Relaxed structures from a DFT study of an O vacancy in amorphous Ga-Zn oxide (Ga:Zn = 1:2)

They can include metastable forms and reference structures, such as a clean host or a free molecule. Learned potentials proposed many of the starting structures, and made any amorphous part.

A periodic cell (Ga24O83Zn48), relaxed in r2SCAN:
155
Lattice="12.6194 0 0 0 12.6194 0 0 0 12.6194" pbc="T T T"
O 3.193 0.028 0.135
Ga 9.938 0.523 0.198
O 3.163 3.252 0.245
Zn 2.042 1.677 0.31
Zn 11.912 10.327 0.286
Zn 3.462 7.592 0.393
O 1.623 8.496 0.412
Ga 2.502 10.889 0.414
O 6.69 9.46 0.514
O 11.908 3.72 0.988
Zn 7.623 7.707 0.965
Zn 8.421 10.4 0.995
O 2.263 6.013 1.061
O 9.44 8.57 1.061
Zn 4.799 0.572 1.199
Ga 6.038 3.719 1.461
O 11.725 7.047 1.535
Ga 5.133 9.739 1.514
Ga 3.113 4.518 1.628
Ga 1.021 7.218 1.636
O 0.818 1.163 1.695
O 10.28 1.365 1.807
O 4.883 5.097 1.888
Ga 11.951 2.169 1.999
O 5.395 2.127 2.117
O 11.841 9.827 2.085
Zn 11.383 5.163 2.195
O 4.433 8.182 2.201
O 2.14 10.899 2.21
O 5.23 11.433 2.264
O 7.523 3.898 2.517
Ga 10.706 8.465 2.454
O 7.346 7.014 2.749
O 8.147 10.389 2.913
Zn 1.562 0.014 3.004
O 2.722 3.616 3.145
Zn 0.866 9.759 3.074
O 7.955 0.727 3.193
Zn 5.338 6.484 3.187
Zn 6.896 11.846 3.238
O 9.841 5.378 3.444
O 1.489 7.69 3.412
Ga 8.022 5.385 3.464
Ga 9.695 1.15 3.637
Zn 4.134 2.402 3.582
O 3.333 0.653 3.749
O 0.048 5.263 3.707
Zn 7.254 2.399 3.75
O 11.865 2.565 3.773
Zn 8.011 8.583 3.761
Zn 3.386 8.36 3.941
Zn 4.052 11.503 3.908
Zn 0.995 3.579 3.979
O 10.019 8.727 4.142
O 10.646 12.316 4.143
Zn 9.578 10.788 4.228
Zn 10.644 3.931 4.477
O 9.128 2.548 4.808
O 6.718 5.433 4.817
Ga 0.749 6.542 4.82
O 4.408 7 4.897
O 6.549 8.876 4.938
O 0.317 9.657 4.871
O 3.295 10.057 4.854
O 1.151 12.159 4.907
O 5.677 2.32 4.957
O 5.855 11.85 5.082
Zn 2.278 0.999 5.477
O 1.558 2.747 5.644
Zn 11.913 12.322 5.557
Zn 11.374 8.997 5.723
Ga 1.708 10.427 5.72
Zn 6.194 7.142 5.758
O 1.935 5.681 5.941
Ga 6.724 10.399 5.889
O 8.516 10.799 5.9
Ga 5.468 0.8 6.02
Zn 6.079 3.966 6.018
O 12.13 7.237 6.079
O 11.073 4.008 6.393
Zn 2.625 4.011 6.609
Zn 3.345 6.878 6.573
O 3.737 0.698 6.722
Zn 12.535 2.753 6.744
O 11.128 10.728 6.725
Zn 9.288 3.163 6.77
O 11.952 0.98 6.951
Zn 11.266 5.798 7.049
O 2.104 8.415 6.951
O 4.438 3.714 7.21
O 7.604 4.069 7.231
O 7.256 7.189 7.4
Ga 9.436 10.71 7.496
O 1.627 11.034 7.477
O 6.167 1.087 7.687
O 6.497 10.127 7.683
Ga 0.69 7.787 8.001
Ga 7.893 5.614 8.147
Zn 3.18 12.024 8.079
Zn 4.44 2.009 8.333
O 1.169 3.153 8.341
O 9.732 5.762 8.307
O 4.182 6.539 8.273
Zn 12.462 10.893 8.26
Zn 10.839 0.644 8.419
Zn 7.864 0.837 8.38
Zn 2.874 9.535 8.39
O 9.538 2.168 8.476
O 0.048 6.117 8.484
Ga 7.386 8.693 8.458
O 12.073 9.015 8.551
O 9.136 9.222 8.598
O 9.232 12.15 8.588
Zn 4.996 4.867 8.709
Zn 5.043 10.568 8.828
Ga 0.774 4.661 9.334
Zn 1.275 1.51 9.373
O 12.479 12.505 9.449
O 3.149 0.807 9.457
O 6.681 5.542 9.645
O 1.874 8.328 9.631
Zn 10.633 8.548 9.732
Zn 3.12 6.866 9.864
O 4.778 3.226 9.991
Ga 10.454 5.378 9.97
O 6.346 8.611 9.997
O 2.271 5.135 10.224
O 7.533 1.622 10.337
Ga 9.194 2.48 10.251
O 11.887 4.279 10.339
O 5.681 11.461 10.455
O 9.166 4.235 10.677
Ga 6.032 6.952 10.743
O 10.174 6.952 10.792
Zn 4.12 0.069 10.982
Ga 6.046 2.492 11.112
Zn 3.324 3.936 11.148
Zn 0.943 8.927 11.188
Ga 0.104 12.484 11.282
O 0.755 1.637 11.362
O 4.335 6.958 11.399
Zn 5.698 9.793 11.435
Zn 7.112 12.48 11.364
O 10.319 1.773 11.496
O 11.639 9.085 11.463
Zn 7.753 5.01 11.559
Zn 11.875 3.022 11.802
O 1.143 10.97 11.766
O 5.567 0.979 12.016
O 7.22 6.686 12.106
O 6.554 3.729 12.328
Zn 10.749 7.642 12.435
O 11.389 12.091 12.45
O 4.036 9.879 12.602
O 8.487 12.031 12.602

A periodic cell (Ga24O83Zn48), relaxed in HSE06:
155
Lattice="12.6194 0 0 0 12.6194 0 0 0 12.6194" pbc="T T T"
O 3.986 9.878 0.016
O 3.2 0.066 0.134
Ga 9.94 0.531 0.21
O 3.195 3.23 0.231
Zn 2.02 1.695 0.305
Zn 11.882 10.339 0.3
Zn 3.391 7.592 0.449
Ga 2.514 10.959 0.449
O 6.662 9.462 0.513
O 1.532 8.37 0.561
O 11.837 3.73 0.935
Zn 7.619 7.716 0.957
O 9.419 8.594 1.036
Zn 8.406 10.396 0.987
O 2.326 5.965 1.069
Zn 4.825 0.59 1.193
Ga 6.097 3.725 1.457
O 11.657 7.051 1.539
Ga 5.118 9.738 1.518
Ga 3.199 4.492 1.613
O 0.802 1.219 1.706
O 10.296 1.36 1.833
Ga 0.996 6.979 1.811
O 4.952 5.1 1.877
Ga 11.939 2.226 1.996
O 5.432 2.144 2.111
O 11.787 9.87 2.102
Zn 11.331 5.148 2.195
O 4.456 8.197 2.244
O 2.125 10.935 2.228
O 5.211 11.434 2.256
Ga 10.686 8.475 2.428
O 7.568 3.899 2.524
O 7.366 7.009 2.746
O 8.137 10.393 2.91
Zn 1.541 0.043 2.995
Zn 0.862 9.691 3
O 7.898 0.719 3.102
O 2.816 3.632 3.145
Zn 5.341 6.498 3.193
O 0.359 5.505 3.291
Zn 6.876 11.814 3.253
O 9.854 5.341 3.489
Ga 8.033 5.395 3.471
O 1.569 7.785 3.451
Ga 9.61 1.077 3.6
Zn 4.179 2.388 3.582
O 3.329 0.667 3.741
Zn 7.238 2.385 3.724
O 11.952 2.813 3.709
Zn 8.008 8.587 3.756
Zn 1.079 3.733 3.925
Zn 4.042 11.519 3.896
Zn 3.436 8.402 3.996
O 10.002 8.729 4.115
Zn 9.596 10.744 4.226
O 10.612 12.315 4.155
Zn 10.528 3.84 4.506
O 9.109 2.456 4.812
O 6.74 5.432 4.824
Ga 0.78 6.598 4.762
O 0.312 9.718 4.841
O 4.423 7.004 4.934
O 6.557 8.877 4.947
O 3.292 10.107 4.898
O 1.119 12.244 4.906
O 5.701 2.306 4.97
O 5.867 11.845 5.092
Zn 2.286 1.066 5.448
O 1.536 2.799 5.599
Zn 11.872 12.323 5.573
Zn 11.425 8.963 5.709
Ga 1.675 10.547 5.652
O 1.922 5.642 5.841
Zn 6.212 7.143 5.766
O 11.989 7.129 5.823
Ga 6.736 10.394 5.896
O 8.522 10.791 5.903
Ga 5.467 0.789 6.026
Zn 6.089 3.961 6.019
O 11.048 3.993 6.393
Zn 2.622 4.005 6.607
Zn 3.306 6.828 6.58
O 3.731 0.709 6.701
Zn 12.534 2.75 6.711
O 11.131 10.703 6.729
Zn 9.286 3.161 6.82
O 11.942 0.985 6.963
Zn 11.261 5.817 7.004
O 2.077 8.312 7.054
O 4.439 3.71 7.206
O 7.604 4.076 7.244
O 7.251 7.189 7.422
Ga 9.44 10.688 7.493
O 1.634 11.007 7.45
O 6.159 1.057 7.692
O 6.506 10.121 7.685
Zn 3.164 12.035 8.052
Ga 7.898 5.619 8.156
Ga 0.761 7.792 8.239
Zn 12.476 10.859 8.25
Zn 4.446 2.005 8.329
O 1.18 3.147 8.327
O 9.736 5.766 8.29
O 4.133 6.492 8.295
Zn 10.838 0.621 8.429
Zn 7.86 0.812 8.393
O 0.07 6.102 8.431
Zn 2.881 9.523 8.36
O 9.523 2.136 8.492
Ga 7.384 8.693 8.473
O 12.056 8.984 8.545
O 9.128 9.221 8.614
O 9.234 12.127 8.579
Zn 5.005 4.854 8.712
Zn 5.066 10.581 8.837
Ga 0.77 4.649 9.313
O 3.149 0.804 9.445
Zn 1.268 1.499 9.367
O 12.488 12.472 9.451
O 6.677 5.553 9.648
O 1.885 8.341 9.749
Zn 10.624 8.566 9.762
Ga 10.451 5.374 9.948
Zn 3.137 6.849 9.915
O 4.78 3.222 9.999
O 6.337 8.606 10.001
O 7.521 1.613 10.334
Ga 9.175 2.473 10.256
O 11.875 4.265 10.292
O 2.232 5.132 10.252
O 5.669 11.444 10.487
O 9.155 4.234 10.631
O 10.213 6.937 10.79
Ga 6.032 6.954 10.76
Zn 4.121 0.073 10.975
Ga 6.048 2.491 11.115
Zn 3.308 3.925 11.136
O 0.745 1.621 11.348
Ga 0.107 12.463 11.281
O 4.346 7.018 11.436
Zn 0.963 8.872 11.365
Zn 5.643 9.763 11.445
Zn 7.109 12.476 11.378
O 10.287 1.783 11.509
O 11.639 9.093 11.475
Zn 7.766 5.011 11.551
Zn 11.855 3.021 11.768
O 1.141 10.967 11.827
O 5.569 0.98 12.008
O 7.238 6.684 12.099
O 6.599 3.708 12.325
Zn 10.771 7.632 12.44
O 11.381 12.104 12.437
O 8.492 12.041 12.613

A periodic cell (Ga24O83Zn48), relaxed in r2SCAN:
155
Lattice="12.6194 0 0 0 12.6194 0 0 0 12.6194" pbc="T T T"
O 3.09 0.043 0.095
O 8.37 12.153 0.073
O 3.122 3.253 0.245
Ga 9.856 0.581 0.258
Zn 1.981 1.693 0.321
Zn 3.438 7.669 0.321
Zn 11.841 10.34 0.327
O 1.586 8.484 0.432
O 6.753 9.457 0.364
Ga 2.458 10.892 0.459
Zn 7.679 7.712 0.929
Zn 4.821 0.501 0.979
O 11.882 3.722 1.013
Zn 8.4 10.47 1.006
O 2.306 6.02 1.072
O 9.443 8.62 1.061
Ga 5.15 9.77 1.274
Ga 6.043 3.619 1.428
O 11.706 7.069 1.523
Ga 3.143 4.516 1.637
Ga 1.019 7.178 1.642
O 0.803 1.174 1.756
O 4.932 5.037 1.848
O 10.258 1.39 1.874
O 5.378 2.006 2.015
Ga 11.934 2.183 2.034
O 4.488 8.227 2.097
O 11.855 9.854 2.129
O 5.221 11.425 2.147
Zn 11.372 5.18 2.189
O 2.152 10.926 2.271
O 7.509 3.825 2.512
Ga 10.708 8.495 2.456
O 7.36 6.988 2.728
O 8.102 10.395 2.912
Zn 5.346 6.55 3.016
Zn 1.535 0.025 3.071
Zn 0.878 9.763 3.127
O 2.817 3.617 3.186
Zn 6.818 11.841 3.221
O 7.94 0.683 3.282
Ga 8.018 5.343 3.425
O 9.841 5.334 3.423
O 1.51 7.756 3.37
Zn 4.192 2.304 3.525
O 0.183 5.316 3.55
Ga 9.68 1.106 3.683
Zn 8.005 8.577 3.737
O 3.326 0.631 3.81
Zn 7.294 2.383 3.818
O 11.915 2.608 3.806
Zn 3.999 11.445 3.783
Zn 1.031 3.595 3.918
Zn 3.441 8.372 3.85
O 10.002 8.76 4.132
Zn 9.512 10.801 4.25
O 10.651 12.291 4.192
Zn 10.626 3.911 4.481
Ga 0.725 6.609 4.739
O 9.149 2.525 4.845
O 4.444 6.976 4.798
O 6.82 5.353 4.85
O 3.335 10.02 4.855
O 5.735 2.234 5.038
O 6.586 8.836 4.956
O 0.391 9.633 4.95
O 1.202 12.147 4.996
O 5.773 11.791 5.057
Zn 2.275 1.062 5.482
O 1.602 2.844 5.647
Zn 11.952 12.298 5.58
Zn 6.229 7.069 5.673
Zn 11.385 8.996 5.705
Ga 1.795 10.364 5.816
O 1.97 5.875 5.874
O 12.009 7.191 5.898
Ga 6.666 10.372 5.903
O 8.457 10.831 5.932
Zn 6.132 3.931 6.019
Ga 5.465 0.706 6.091
Zn 2.77 4.224 6.249
O 11.081 4.034 6.387
Zn 3.4 7.045 6.528
Zn 12.567 2.801 6.736
O 11.149 10.713 6.723
O 3.748 0.921 6.793
Zn 9.325 3.196 6.798
O 12.044 0.989 6.963
Zn 11.274 5.847 7.038
O 4.427 3.847 7.147
O 2.195 8.54 7.101
O 7.593 3.969 7.321
O 7.234 7.084 7.358
Ga 9.449 10.684 7.476
O 1.71 11.045 7.567
O 6.262 0.405 7.74
O 6.312 9.986 7.667
Zn 2.987 12.34 8.111
Ga 7.89 5.56 8.178
O 4.187 6.632 8.242
Ga 0.806 7.865 8.176
Zn 7.98 0.838 8.336
Zn 3.9 2.34 8.323
O 9.734 5.736 8.302
Zn 12.481 10.909 8.266
Zn 10.877 0.628 8.381
O 1.006 3.178 8.401
O 0.095 6.189 8.433
Ga 7.34 8.609 8.372
O 9.557 2.141 8.481
O 9.103 9.173 8.509
O 12.1 9.039 8.6
O 9.325 12.102 8.604
Zn 5.011 4.971 8.689
Zn 2.914 9.658 8.653
Zn 5.927 11.402 8.963
Ga 0.736 4.723 9.341
Zn 1 1.581 9.441
O 3.99 11.126 9.356
O 2.902 1.102 9.498
O 12.429 12.484 9.505
O 6.677 5.535 9.678
Zn 10.586 8.582 9.717
O 1.908 8.35 9.758
O 4.739 3.294 9.937
Zn 3.166 6.862 9.867
Ga 10.389 5.412 10.002
O 6.604 8.484 10.057
O 2.277 5.149 10.181
O 7.516 1.581 10.271
Ga 9.16 2.47 10.256
O 11.871 4.408 10.416
O 9.11 4.233 10.643
O 10.097 7 10.791
Zn 3.765 12.51 10.847
Ga 6.066 6.938 10.85
Ga 5.933 2.342 10.984
Zn 6.444 10.06 11.106
Zn 3.308 3.977 11.169
Zn 7.162 12.35 11.158
Zn 0.887 8.958 11.264
O 0.61 1.645 11.448
O 4.342 6.886 11.408
Ga -0.001 12.486 11.352
O 10.253 1.822 11.55
O 11.582 9.119 11.467
Zn 7.626 4.858 11.552
O 5.416 0.711 11.663
Zn 11.805 3.077 11.824
O 1.045 10.988 11.853
O 6.511 3.484 12.281
O 7.14 6.498 12.264
Zn 10.735 7.651 12.432
O 3.943 9.931 12.514
O 11.259 12.088 12.485

A periodic cell (Ga24O83Zn48), relaxed in HSE06:
155
Lattice="12.6194 0 0 0 12.6194 0 0 0 12.6194" pbc="T T T"
O 3.096 0.065 0.086
O 8.386 12.155 0.086
O 3.142 3.238 0.238
Ga 9.864 0.586 0.267
Zn 1.967 1.702 0.315
Zn 11.832 10.35 0.332
Zn 3.382 7.657 0.362
O 6.733 9.462 0.368
O 1.508 8.372 0.529
Ga 2.458 10.944 0.481
Zn 7.669 7.711 0.923
Zn 4.838 0.505 0.97
O 11.83 3.737 0.98
O 9.423 8.633 1.05
Zn 8.393 10.462 1.009
O 2.363 5.986 1.089
Ga 5.13 9.761 1.273
Ga 6.087 3.612 1.425
O 11.653 7.07 1.534
Ga 3.21 4.494 1.627
O 0.799 1.229 1.771
O 4.987 5.028 1.847
Ga 1.006 7.004 1.769
O 10.274 1.386 1.891
O 5.392 2.015 2.003
Ga 11.924 2.227 2.029
O 4.506 8.234 2.129
O 11.812 9.882 2.138
O 5.209 11.422 2.135
Zn 11.331 5.177 2.192
O 2.128 10.96 2.281
Ga 10.693 8.498 2.439
O 7.54 3.82 2.517
O 7.371 6.982 2.727
O 8.1 10.398 2.916
Zn 5.345 6.555 3.024
Zn 1.52 0.051 3.067
Zn 0.866 9.723 3.074
O 7.906 0.684 3.223
O 2.88 3.637 3.191
Zn 6.807 11.82 3.228
O 0.369 5.493 3.289
Ga 8.019 5.346 3.426
O 1.566 7.812 3.399
Zn 4.219 2.295 3.52
O 9.84 5.313 3.451
Ga 9.629 1.064 3.659
Zn 8.007 8.577 3.73
O 3.32 0.644 3.81
Zn 7.292 2.376 3.814
O 11.967 2.787 3.754
Zn 3.989 11.461 3.763
Zn 1.083 3.703 3.866
Zn 3.476 8.399 3.889
O 9.997 8.759 4.118
O 10.629 12.293 4.197
Zn 9.524 10.774 4.254
Zn 10.552 3.864 4.509
Ga 0.761 6.649 4.71
O 4.454 6.984 4.829
O 9.142 2.466 4.851
O 6.829 5.346 4.85
O 0.392 9.668 4.931
O 3.332 10.063 4.872
O 5.749 2.224 5.046
O 6.6 8.833 4.96
O 1.179 12.203 4.997
O 5.786 11.787 5.061
Zn 2.283 1.107 5.468
O 1.586 2.881 5.61
Zn 11.922 12.304 5.592
Zn 6.244 7.068 5.677
Zn 11.414 8.975 5.686
O 1.967 5.857 5.831
O 11.956 7.134 5.773
Ga 1.771 10.459 5.761
Ga 6.676 10.366 5.901
O 8.461 10.826 5.936
Zn 6.141 3.925 6.024
Ga 5.466 0.697 6.088
Zn 2.777 4.22 6.247
O 11.066 4.029 6.393
Zn 3.379 7.028 6.553
Zn 12.57 2.802 6.722
O 11.149 10.698 6.722
O 3.748 0.912 6.784
Zn 9.33 3.192 6.837
O 12.017 1.002 6.965
Zn 11.276 5.856 7.02
O 4.43 3.835 7.148
O 2.192 8.493 7.166
O 7.598 3.976 7.326
O 7.233 7.081 7.371
Ga 9.453 10.67 7.475
O 1.714 11.035 7.541
O 6.258 0.401 7.735
O 6.318 9.975 7.658
Zn 2.993 12.323 8.101
Ga 7.893 5.563 8.184
Zn 7.978 0.815 8.35
Zn 3.911 2.324 8.322
O 9.733 5.741 8.297
O 4.16 6.596 8.269
Ga 0.826 7.862 8.263
Zn 12.493 10.882 8.257
Zn 10.874 0.615 8.395
O 1.011 3.173 8.394
O 0.109 6.179 8.404
Ga 7.342 8.607 8.375
O 9.548 2.122 8.498
O 9.099 9.173 8.516
O 12.088 9.018 8.586
O 9.325 12.085 8.599
Zn 5.013 4.955 8.696
Zn 2.906 9.642 8.653
Zn 5.91 11.391 8.937
Ga 0.73 4.716 9.328
Zn 1.003 1.575 9.438
O 3.983 11.117 9.353
O 2.902 1.089 9.483
O 12.436 12.466 9.503
O 6.673 5.538 9.678
Zn 10.587 8.591 9.733
O 1.901 8.356 9.822
O 4.735 3.282 9.947
Zn 3.156 6.853 9.901
Ga 10.386 5.412 9.993
O 6.595 8.477 10.047
O 2.244 5.146 10.205
O 7.508 1.585 10.267
Ga 9.146 2.472 10.262
O 11.86 4.396 10.384
O 9.104 4.235 10.623
O 10.128 6.992 10.793
Zn 3.772 12.515 10.836
Ga 6.051 6.941 10.851
Ga 5.934 2.341 10.989
Zn 6.47 10.045 11.104
Zn 3.3 3.979 11.167
Zn 7.18 12.362 11.178
Ga 0.001 12.471 11.345
O 0.601 1.633 11.438
O 4.339 6.907 11.43
Zn 0.899 8.905 11.376
Zn 7.625 4.866 11.538
O 11.582 9.125 11.474
O 10.228 1.831 11.562
O 5.423 0.709 11.658
Zn 11.791 3.079 11.803
O 1.04 10.986 11.893
O 7.153 6.511 12.241
O 6.538 3.475 12.278
Zn 10.75 7.652 12.437
O 11.259 12.1 12.475
O 3.882 9.908 12.557
